Relaxed structures from a DFT study of a Si dangling bond (backed by two O and one Si) near the interface of SiO2 on Si(001) (model 2)

They can include metastable forms and reference structures, such as a clean host or a free molecule. Learned potentials proposed many of the starting structures, and made any amorphous part.

A reaction's end (H7O84Si167, net moment 1 μB), relaxed in r2SCAN:
258
Lattice="12.1738 0 0 0 12.1738 0 0.0833 -0.0539 29.9199" pbc="T T T"
H 12.125 8.184 0.057
Si 9.065 6.952 0.202
Si 7.008 10.747 0.536
Si 4.106 5.257 0.675
O 7.851 7.936 0.664
Si 0.934 0.401 0.801
O 8.605 5.577 0.923
H 3.521 1.236 1.134
Si 10.052 3.008 1.08
O 3.877 6.81 1.064
Si 11.162 7.757 1.088
O 2.044 11.422 1.146
Si 4.907 1.765 1.226
Si 0.015 4.097 1.218
Si 10.903 11.64 1.246
Si 7.313 8.846 1.94
O 2.99 9.107 1.891
Si 6.143 0.056 2.214
Si 8.732 4.593 2.228
Si 1.131 2.333 2.286
Si 4.734 3.765 2.374
Si 3.544 7.658 2.42
Si 9.921 1.149 2.474
Si 12.053 6.07 2.462
Si 10.993 9.658 2.463
Si 2.512 10.57 2.461
Si 6.739 4.28 3.535
Si 5.59 8.009 3.513
Si 7.931 0.664 3.632
Si 9.032 9.194 3.621
Si 4.351 11.505 3.621
Si 2.952 3.01 3.678
Si 1.796 6.683 3.704
Si 10.271 5.462 3.82
Si 0.634 10.228 3.831
Si 11.647 1.813 3.869
Si 6.135 6.135 4.899
Si 3.677 1.173 4.98
Si 7.312 2.483 4.986
Si 2.394 4.847 5.05
Si 9.642 7.355 5.045
Si 4.942 9.725 5.022
Si 8.494 11 5.021
Si 0.049 12.113 5.133
Si 10.975 3.658 5.155
Si 1.225 8.438 5.173
Si 5.493 1.837 6.349
Si 4.296 5.489 6.307
Si 1.894 0.574 6.425
Si 9.114 3.039 6.426
Si 7.861 6.713 6.409
Si 11.503 7.894 6.437
Si 3.108 9.106 6.41
Si 6.707 10.372 6.413
Si 10.336 11.548 6.41
Si 0.62 4.282 6.483
Si 6.101 0.026 7.749
Si 4.896 3.67 7.711
Si 3.689 7.281 7.748
Si 9.737 1.202 7.77
Si 1.254 2.416 7.773
Si 8.509 4.881 7.767
Si 12.149 6.096 7.822
Si 7.285 8.542 7.774
Si 10.94 9.735 7.788
Si 2.493 10.935 7.785
Si 7.921 0.597 9.131
Si 11.582 1.806 9.118
Si 3.085 3.048 9.106
Si 6.698 4.259 9.129
Si 1.845 6.721 9.123
Si 5.473 7.926 9.14
Si 9.109 9.134 9.136
Si 0.628 10.344 9.116
Si 4.303 11.588 9.141
Si 10.324 5.473 9.161
Si 0.03 -0.012 10.493
Si 3.685 1.235 10.507
Si 7.298 2.41 10.487
Si 10.942 3.62 10.483
Si 2.472 4.878 10.45
Si 6.114 6.107 10.483
Si 9.727 7.328 10.496
Si 1.237 8.543 10.505
Si 4.883 9.764 10.504
Si 8.528 10.957 10.512
Si 0.634 4.254 11.771
Si 4.296 5.485 11.827
Si 11.55 7.956 11.844
Si 1.862 0.589 11.863
Si 5.498 1.825 11.9
Si 9.11 3.001 11.853
Si 7.917 6.735 11.87
Si 3.055 9.187 11.874
Si 6.702 10.362 11.877
Si 10.379 11.554 11.859
Si 1.254 2.451 13.145
Si 12.149 6.074 13.091
Si 3.715 7.334 13.149
Si 9.725 1.172 13.228
Si 4.939 3.697 13.235
Si 8.484 4.858 13.16
Si 7.359 8.58 13.258
Si 11.004 9.771 13.285
Si 2.438 10.969 13.325
Si 6.038 12.14 13.275
Si 10.327 5.417 14.445
Si 1.808 6.752 14.358
Si 11.606 1.838 14.487
Si 3.089 3.035 14.504
Si 7.877 0.537 14.6
Si 5.525 7.938 14.562
Si 6.749 4.328 14.662
Si 9.18 9.21 14.666
Si 0.615 10.391 14.743
Si 4.255 11.515 14.744
Si 2.412 4.943 15.662
Si 9.861 7.256 15.743
Si 10.938 3.621 15.845
Si 7.376 2.429 15.901
Si 1.306 8.434 15.928
Si 12.15 0.162 16.028
Si 3.649 1.279 15.975
Si 6.075 6.178 16.024
Si 4.876 9.6 16.104
Si 8.503 10.992 16.135
Si 0.565 4.519 17.015
Si 3.975 5.977 17.049
Si 11.729 7.416 17.089
Si 5.54 1.931 17.236
Si 9.324 2.572 17.226
O 7.161 6.668 17.206
Si 10.103 0.245 17.263
Si 3.246 8.269 17.297
Si 1.776 0.939 17.363
Si 6.775 9.937 17.489
O 0.057 5.961 17.66
O 5.244 3.271 18.116
O 6.001 0.759 18.266
H 2.143 11.985 18.256
Si 7.297 7.764 18.427
O 11.36 8.297 18.396
Si 1.427 3.02 18.562
O 9.102 3.318 18.695
Si 4.223 4.375 18.723
O 2.972 8.579 18.891
Si 6.022 11.514 19.043
O 2.852 3.599 19.144
O 8.809 7.708 19.074
O 9.731 10.121 19.259
Si 10.145 8.579 19.412
Si 10.423 11.579 19.418
O 6.232 7.326 19.587
O 4.522 11.27 19.622
O 0.402 2.913 19.816
O 12.002 11.557 19.851
O 4.945 4.984 20.032
Si 8.851 3.165 20.291
O 7.052 11.612 20.297
Si 2.877 8.318 20.49
O 7.833 1.936 20.553
Si 5.371 6.423 20.638
O 9.625 0.072 20.664
O 2.287 12.135 20.761
O 1.355 7.913 20.87
O 10.804 8.41 20.87
O 10.257 2.86 21.027
O 8.183 4.473 20.983
O 3.994 7.229 20.965
Si 3.623 11.221 20.965
Si 8.088 0.419 21.056
Si 0.711 12.017 21.145
Si 11.845 2.688 21.233
O 3.201 9.696 21.259
Si 12.099 7.806 21.634
O 0.115 1.22 21.737
O 11.75 6.235 21.742
H 7.494 9.351 21.727
O 6.282 6.024 21.93
H 7.595 8.786 22.199
O 4.521 11.728 22.201
Si 7.284 4.795 22.309
O 0.629 10.895 22.277
O 0.111 3.738 22.365
H 7.913 0.284 22.504
O 6.51 3.434 22.761
Si 12.004 5.209 22.949
O 12.147 8.552 23.086
Si 12.168 10.117 23.522
O 8.207 5.219 23.58
O 1.133 5.743 23.72
Si 4.553 -0.009 23.753
O 4.917 1.56 23.765
O 10.679 10.712 23.776
O 10.784 5.285 23.991
Si 6.066 2.631 24.1
O 3.091 11.862 24.382
Si 9.396 4.78 24.599
O 5.669 11.377 24.602
O 9.515 3.165 24.712
O 7.299 1.839 24.812
O 0.942 10.358 24.825
O 8.173 10.631 24.764
O 3.215 5.207 25.036
O 5.592 6.334 24.969
O 6.294 8.864 24.952
Si 9.697 11.079 25.01
O 5.454 3.718 25.117
O 9.639 0.524 25.205
Si 1.629 5.387 25.199
Si 6.691 10.382 25.336
Si 8.805 1.901 25.423
Si 2.341 10.91 25.447
Si 4.722 5.085 25.519
O 0.953 3.965 25.631
Si 6.029 7.589 25.89
O 3.3 9.673 25.862
O 9.185 5.45 26.063
O 1.249 6.618 26.186
O 10.277 10.17 26.215
O 2.893 2.406 26.555
O 7.368 7.243 26.726
O 0.426 1.544 26.823
Si 1.366 2.888 26.777
O 2.082 11.703 26.828
O 4.843 7.897 26.945
O 8.746 2.214 27.007
O 6.636 10.541 26.967
H 3.616 2.638 27.149
O 4.712 5.158 27.135
Si 8.268 6.018 27.27
Si 3.709 8.986 27.28
O 11.988 8.493 27.491
Si 1.065 7.424 27.581
Si 11.093 9.862 27.564
Si 0.875 0.205 27.654
O 7.295 4.808 27.759
O 2.399 8.29 27.923
O 11.963 11.201 27.854
O 5.418 2.915 28.084
O 1.162 3.669 28.162
Si 5.762 4.506 28.161
O 5.478 0.293 28.268
O 4.385 10.056 28.306
Si 5.803 10.865 28.349
O 9.268 0.146 28.489
Si 8.86 1.714 28.524
O 9.146 6.586 28.514
O 0.899 6.265 28.72
O 9.969 9.773 28.755
Si 5.848 1.671 29.044
O 1.283 0.706 29.145
O 7.443 1.812 29.291
Si 1.306 4.784 29.301
O 9.862 2.645 29.389
O 5.492 5.123 29.621
Si 9.372 11.088 29.579
O 2.875 4.741 29.762

A reaction's end (H7O84Si167, net moment 1 μB), relaxed in r2SCAN:
258
Lattice="12.1738 0 0 0 12.1738 0 0.0833 -0.0539 29.9199" pbc="T T T"
H 12.119 8.177 0.047
Si 9.063 6.947 0.201
Si 7.021 10.748 0.535
O 7.848 7.937 0.647
Si 4.099 5.246 0.659
Si 0.927 0.407 0.809
O 8.592 5.579 0.926
O 3.855 6.798 1.046
H 3.52 1.23 1.114
Si 10.052 3.008 1.085
Si 11.159 7.754 1.082
O 2.038 11.421 1.132
Si 4.905 1.76 1.216
Si 0.016 4.094 1.211
Si 10.902 11.642 1.251
Si 7.311 8.84 1.929
O 2.98 9.099 1.875
Si 6.14 0.052 2.207
Si 8.726 4.59 2.226
Si 1.126 2.333 2.289
Si 4.729 3.759 2.364
Si 3.533 7.649 2.404
Si 2.506 10.563 2.444
Si 9.913 1.149 2.474
Si 12.048 6.066 2.454
Si 10.987 9.653 2.456
Si 6.731 4.271 3.527
Si 5.581 7.997 3.495
Si 7.922 0.66 3.629
Si 9.025 9.185 3.61
Si 4.346 11.495 3.607
Si 2.949 3.003 3.672
Si 1.789 6.674 3.694
Si 10.267 5.457 3.812
Si 0.63 10.221 3.818
Si 11.64 1.81 3.867
Si 6.122 6.125 4.887
Si 3.67 1.161 4.967
Si 7.3 2.476 4.982
Si 2.384 4.837 5.042
Si 9.632 7.348 5.035
Si 4.932 9.711 5.006
Si 8.485 10.99 5.008
Si 10.964 3.654 5.149
Si 0.042 12.104 5.12
Si 1.216 8.428 5.157
Si 5.479 1.827 6.342
Si 4.284 5.477 6.299
Si 1.887 0.561 6.409
Si 9.104 3.033 6.417
Si 7.849 6.702 6.395
Si 11.494 7.886 6.422
Si 3.097 9.091 6.393
Si 6.697 10.357 6.396
Si 10.328 11.537 6.394
Si 0.61 4.269 6.476
Si 6.089 0.009 7.73
Si 4.874 3.657 7.707
Si 3.673 7.269 7.737
Si 9.731 1.192 7.751
Si 1.243 2.397 7.761
Si 8.493 4.872 7.756
Si 12.136 6.089 7.807
Si 7.272 8.528 7.759
Si 10.93 9.726 7.771
Si 2.477 10.917 7.764
Si 7.914 0.582 9.102
Si 11.576 1.778 9.107
Si 3.06 3.036 9.106
Si 6.68 4.248 9.116
Si 10.313 5.462 9.144
Si 1.826 6.712 9.111
Si 5.458 7.914 9.124
Si 9.102 9.117 9.116
Si 0.615 10.33 9.103
Si 4.285 11.569 9.112
Si 2.435 4.872 10.447
Si 3.66 1.201 10.482
Si 7.283 2.388 10.455
Si 10.94 3.601 10.452
Si 6.091 6.097 10.47
Si 9.719 7.314 10.483
Si 1.219 8.533 10.496
Si 4.863 9.754 10.483
Si 8.52 10.943 10.481
Si 12.186 12.132 10.497
Si 9.113 2.964 11.799
Si 0.596 4.249 11.781
Si 4.264 5.48 11.809
Si 7.903 6.727 11.845
Si 11.539 7.936 11.844
Si 6.69 10.365 11.833
Si 1.848 0.565 11.861
Si 5.479 1.789 11.855
Si 3.036 9.184 11.857
Si 10.357 11.5 11.859
Si 1.245 2.439 13.131
Si 8.494 4.822 13.087
Si 12.118 6.069 13.123
Si 3.675 7.333 13.134
Si 9.709 1.139 13.188
Si 4.899 3.654 13.165
Si 7.344 8.597 13.211
Si 10.974 9.718 13.313
Si 2.416 10.944 13.335
Si 6.027 12.125 13.252
Si 11.592 1.79 14.437
Si 1.79 6.74 14.38
Si 3.081 3.031 14.491
Si 6.733 4.262 14.522
Si 10.266 5.425 14.457
Si 5.508 7.955 14.499
Si 7.871 0.526 14.572
Si 9.13 9.162 14.694
Si 4.252 11.501 14.73
Si 0.59 10.341 14.761
Si 2.542 4.976 15.677
Si 7.392 2.437 15.845
Si 10.963 3.593 15.765
Si 6.345 6.199 15.806
Si 9.394 7.109 15.865
Si 12.143 0.141 16.007
Si 3.664 1.276 15.956
Si 1.143 8.347 15.984
Si 4.836 9.571 16.089
Si 8.487 10.998 16.123
O 7.862 6.641 16.43
Si 0.611 4.463 16.929
Si 4.216 6.027 17.022
Si 11.471 7.267 17.139
Si 10.095 0.276 17.238
Si 5.564 1.969 17.2
Si 9.344 2.598 17.176
Si 1.792 0.897 17.335
Si 3.204 8.22 17.29
Si 6.74 9.967 17.484
O 12.123 5.831 17.579
O 5.307 3.32 18.072
H 2.159 11.934 18.218
O 6.023 0.838 18.267
Si 1.453 2.985 18.497
O 9.12 3.36 18.64
O 11.3 7.997 18.574
Si 4.26 4.391 18.688
O 3.006 8.519 18.9
O 2.881 3.597 19.028
Si 6.024 11.578 19.005
O 9.939 10.146 19.124
Si 7.256 8.411 19.316
Si 10.495 11.644 19.39
O 6.252 7.136 19.545
O 8.801 7.867 19.51
Si 10.234 8.638 19.577
O 4.534 11.345 19.613
O 0.457 2.916 19.776
O 12.064 11.674 19.852
O 4.872 4.927 20.087
Si 8.888 3.18 20.238
O 7.073 11.639 20.25
O 7.887 1.939 20.488
Si 2.934 8.322 20.509
O 9.647 0.027 20.658
Si 5.362 6.348 20.672
O 2.331 0.015 20.792
O 1.43 7.916 20.942
Si 8.115 0.428 21.018
O 10.299 2.857 20.953
O 8.225 4.471 20.968
O 4.046 7.241 21.009
O 10.968 8.689 21.005
Si 3.659 11.261 20.966
Si 11.886 2.737 21.19
O 3.249 9.727 21.226
Si 0.755 12.092 21.171
Si 12.191 7.911 21.733
O 0.172 1.3 21.767
O 11.701 6.375 21.8
H 6.5 9.335 21.888
O 6.29 5.966 21.951
O 4.557 11.734 22.216
O 0.114 3.847 22.275
Si 7.331 4.763 22.303
O 0.656 10.963 22.298
H 7.922 0.315 22.466
H 6.32 8.983 22.521
O 6.587 3.386 22.747
Si 12.003 5.28 22.938
O 0.121 8.618 23.197
O 8.243 5.208 23.572
Si 12.22 10.198 23.566
O 1.149 5.778 23.705
Si 4.59 0.004 23.764
O 4.951 1.571 23.769
O 10.707 10.738 23.784
O 10.811 5.289 24.012
Si 6.11 2.628 24.099
O 3.133 11.899 24.41
Si 9.42 4.776 24.605
O 5.701 11.387 24.617
O 9.543 3.162 24.715
O 7.325 1.833 24.833
O 8.199 10.636 24.765
O 0.955 10.488 24.882
O 3.236 5.208 25.002
O 5.604 6.354 24.96
O 6.316 8.875 24.971
Si 9.721 11.087 25.019
O 5.5 3.744 25.084
O 9.665 0.528 25.228
Si 1.652 5.397 25.177
Si 6.721 10.391 25.35
Si 8.832 1.905 25.436
Si 4.741 5.093 25.496
Si 2.383 10.969 25.491
O 0.971 3.972 25.597
Si 6.041 7.594 25.897
O 3.309 9.698 25.879
O 9.192 5.446 26.065
O 1.284 6.615 26.186
O 10.297 10.168 26.217
O 2.916 2.459 26.537
O 7.375 7.238 26.735
O 0.452 1.549 26.804
Si 1.378 2.904 26.754
O 4.849 7.9 26.944
O 2.153 11.75 26.884
O 8.771 2.23 27.016
O 6.667 10.545 26.98
O 4.724 5.156 27.113
H 3.621 2.63 27.171
Si 8.276 6.011 27.273
Si 3.722 8.993 27.287
O 12.011 8.493 27.483
Si 1.086 7.424 27.578
Si 11.122 9.867 27.562
Si 0.898 0.225 27.663
O 7.301 4.801 27.759
O 12.002 11.203 27.838
O 2.415 8.294 27.929
O 5.422 2.912 28.075
O 1.142 3.683 28.135
Si 5.764 4.503 28.148
O 5.489 0.293 28.263
O 4.409 10.054 28.316
Si 5.824 10.867 28.356
O 9.278 0.148 28.486
Si 8.871 1.716 28.528
O 9.157 6.575 28.515
O 0.911 6.27 28.72
O 10 9.781 28.754
Si 5.855 1.672 29.039
O 1.263 0.741 29.158
O 7.45 1.814 29.288
Si 1.304 4.78 29.288
O 9.871 2.645 29.394
O 5.486 5.122 29.606
Si 9.387 11.089 29.575
O 2.875 4.717 29.743

A reaction's end (H7O84Si167, net moment 1 μB), relaxed in r2SCAN under constraints:
258
Lattice="12.1738 0 0 0 12.1738 0 0.0833 -0.0539 29.9199" pbc="T T T"
H 12.118 8.177 0.055
Si 9.063 6.948 0.207
Si 7.019 10.746 0.538
Si 4.1 5.246 0.667
O 7.846 7.935 0.656
Si 0.927 0.405 0.814
O 8.594 5.577 0.931
H 3.519 1.23 1.12
Si 10.052 3.007 1.088
O 3.856 6.797 1.055
Si 11.158 7.753 1.09
O 2.037 11.419 1.141
Si 4.904 1.758 1.221
Si 0.016 4.094 1.216
Si 10.902 11.64 1.256
Si 7.309 8.84 1.936
O 2.978 9.097 1.884
Si 6.139 0.051 2.212
Si 8.726 4.588 2.231
Si 1.126 2.332 2.295
Si 4.729 3.757 2.37
Si 3.533 7.647 2.413
Si 9.913 1.147 2.479
Si 12.048 6.064 2.461
Si 10.986 9.652 2.463
Si 2.506 10.561 2.453
Si 6.731 4.269 3.534
Si 5.581 7.996 3.503
Si 7.922 0.658 3.634
Si 9.024 9.184 3.617
Si 4.346 11.493 3.614
Si 2.949 3.001 3.679
Si 1.789 6.672 3.702
Si 10.266 5.455 3.82
Si 0.629 10.219 3.826
Si 11.639 1.809 3.872
Si 6.122 6.123 4.895
Si 3.67 1.16 4.974
Si 7.301 2.474 4.989
Si 2.384 4.834 5.05
Si 9.631 7.346 5.042
Si 4.931 9.71 5.014
Si 8.484 10.989 5.015
Si 0.041 12.103 5.127
Si 10.965 3.651 5.156
Si 1.214 8.426 5.166
Si 5.48 1.825 6.349
Si 4.284 5.475 6.307
Si 1.887 0.559 6.417
Si 9.105 3.029 6.424
Si 7.849 6.699 6.403
Si 11.493 7.883 6.431
Si 3.096 9.089 6.402
Si 6.697 10.355 6.403
Si 10.328 11.535 6.402
Si 0.61 4.266 6.485
Si 6.089 0.007 7.738
Si 4.875 3.655 7.715
Si 3.673 7.267 7.745
Si 9.731 1.188 7.761
Si 1.243 2.394 7.77
Si 8.493 4.869 7.763
Si 12.135 6.085 7.816
Si 7.272 8.526 7.768
Si 10.93 9.723 7.78
Si 2.476 10.915 7.773
Si 7.914 0.579 9.111
Si 11.577 1.773 9.117
Si 3.061 3.033 9.115
Si 6.681 4.244 9.124
Si 1.826 6.709 9.121
Si 5.458 7.912 9.132
Si 9.101 9.115 9.125
Si 0.614 10.327 9.113
Si 4.285 11.567 9.121
Si 10.312 5.456 9.154
Si 3.661 1.199 10.492
Si 7.282 2.385 10.466
Si 10.937 3.594 10.463
Si 2.435 4.869 10.457
Si 6.093 6.094 10.476
Si 9.719 7.311 10.491
Si 1.218 8.53 10.506
Si 4.864 9.752 10.491
Si 8.52 10.941 10.491
Si 12.188 12.128 10.51
Si 9.111 2.955 11.814
Si 0.594 4.244 11.788
Si 4.267 5.477 11.815
Si 6.69 10.362 11.843
Si 1.852 0.561 11.874
Si 5.478 1.786 11.867
Si 7.904 6.724 11.853
Si 11.538 7.933 11.854
Si 3.037 9.181 11.866
Si 10.357 11.498 11.871
Si 1.241 2.435 13.14
Si 8.495 4.819 13.094
Si 12.116 6.064 13.13
Si 3.682 7.329 13.139
Si 9.706 1.13 13.211
Si 4.897 3.652 13.176
Si 7.345 8.594 13.22
Si 10.973 9.716 13.323
Si 2.424 10.939 13.348
Si 6.028 12.121 13.264
Si 1.796 6.73 14.377
Si 11.592 1.789 14.453
Si 3.075 3.032 14.5
Si 6.734 4.26 14.529
Si 10.265 5.421 14.467
Si 5.511 7.952 14.51
Si 7.864 0.512 14.598
Si 9.13 9.159 14.706
Si 4.26 11.495 14.749
Si 0.592 10.342 14.766
Si 2.535 4.974 15.692
Si 10.964 3.594 15.78
Si 6.346 6.196 15.816
Si 7.392 2.437 15.854
Si 9.397 7.106 15.873
Si 12.141 0.138 16.021
Si 3.658 1.276 15.961
Si 1.155 8.342 15.968
Si 4.851 9.562 16.114
Si 8.482 10.979 16.157
O 7.861 6.647 16.437
Si 0.603 4.478 16.953
Si 4.215 6.024 17.03
Si 11.485 7.284 17.127
Si 5.556 1.978 17.198
Si 9.343 2.597 17.188
Si 10.093 0.268 17.255
Si 1.788 0.903 17.345
Si 3.203 8.216 17.29
Si 6.741 9.949 17.539
O 12.118 5.849 17.603
O 5.302 3.32 18.084
H 2.155 11.945 18.233
O 6.015 0.835 18.251
Si 1.449 2.991 18.513
O 11.343 8.095 18.522
O 9.126 3.37 18.646
Si 4.258 4.393 18.701
O 2.99 8.524 18.895
O 2.878 3.6 19.041
Si 6.011 11.595 19.02
O 9.878 10.153 19.186
Si 7.29 8.376 19.332
O 8.84 7.817 19.396
Si 10.469 11.644 19.413
O 6.25 7.119 19.5
Si 10.238 8.632 19.547
O 4.517 11.359 19.616
O 0.46 2.907 19.796
O 12.041 11.659 19.865
O 4.872 4.93 20.097
Si 8.89 3.204 20.245
O 7.047 11.689 20.269
O 7.876 1.976 20.498
Si 2.928 8.323 20.503
H 7.096 9.203 20.549
O 9.629 0.064 20.669
Si 5.373 6.36 20.654
O 2.312 0.02 20.794
O 1.43 7.901 20.943
Si 8.099 0.467 21.033
O 10.298 2.876 20.965
O 8.233 4.498 20.974
O 4.058 7.256 20.992
O 10.959 8.642 20.983
Si 3.641 11.267 20.968
Si 11.882 2.732 21.206
O 3.229 9.732 21.219
Si 0.738 12.084 21.177
Si 12.186 7.89 21.725
O 0.147 1.287 21.778
O 11.71 6.349 21.799
O 6.301 5.993 21.94
O 4.54 11.734 22.22
O 0.122 3.829 22.3
Si 7.334 4.786 22.306
H 5.999 9.132 22.304
O 0.653 10.951 22.3
H 7.911 0.356 22.481
O 6.583 3.41 22.752
Si 12.009 5.268 22.949
O 0.103 8.605 23.186
O 8.245 5.223 23.579
Si 12.216 10.183 23.566
O 1.152 5.775 23.713
Si 4.585 0.01 23.765
O 4.953 1.576 23.759
O 10.706 10.733 23.788
O 10.815 5.288 24.02
Si 6.109 2.636 24.097
O 3.13 11.907 24.418
Si 9.42 4.782 24.611
O 5.698 11.392 24.615
O 9.539 3.167 24.72
O 7.324 1.838 24.828
O 8.197 10.64 24.763
O 0.958 10.471 24.878
O 3.237 5.208 25.013
O 5.607 6.351 24.962
O 6.318 8.876 24.964
Si 9.719 11.088 25.021
O 5.495 3.74 25.093
O 9.664 0.531 25.227
Si 1.652 5.396 25.186
Si 6.718 10.393 25.345
Si 8.83 1.906 25.437
Si 4.743 5.093 25.503
Si 2.38 10.965 25.49
O 0.974 3.97 25.606
Si 6.044 7.597 25.892
O 3.313 9.7 25.877
O 9.196 5.449 26.073
O 1.28 6.615 26.192
O 10.293 10.171 26.221
O 2.913 2.446 26.556
O 7.377 7.242 26.734
O 0.45 1.548 26.812
Si 1.378 2.902 26.764
O 4.851 7.901 26.94
O 2.144 11.741 26.885
O 8.766 2.226 27.018
O 6.664 10.547 26.976
O 4.726 5.158 27.12
H 3.624 2.647 27.174
Si 8.276 6.016 27.277
Si 3.725 8.994 27.285
O 12.009 8.495 27.489
Si 1.086 7.426 27.583
Si 11.118 9.867 27.566
Si 0.896 0.223 27.668
O 7.302 4.806 27.765
O 11.995 11.204 27.845
O 2.416 8.296 27.928
O 5.424 2.915 28.081
O 1.141 3.685 28.143
Si 5.766 4.506 28.156
O 5.491 0.294 28.266
O 4.41 10.054 28.316
Si 5.824 10.868 28.355
O 9.277 0.147 28.492
Si 8.869 1.716 28.532
O 9.155 6.581 28.521
O 0.914 6.273 28.727
O 9.996 9.779 28.759
Si 5.855 1.672 29.043
O 1.265 0.736 29.163
O 7.45 1.814 29.294
Si 1.305 4.783 29.295
O 9.87 2.644 29.397
O 5.487 5.123 29.614
Si 9.385 11.088 29.58
O 2.876 4.718 29.75
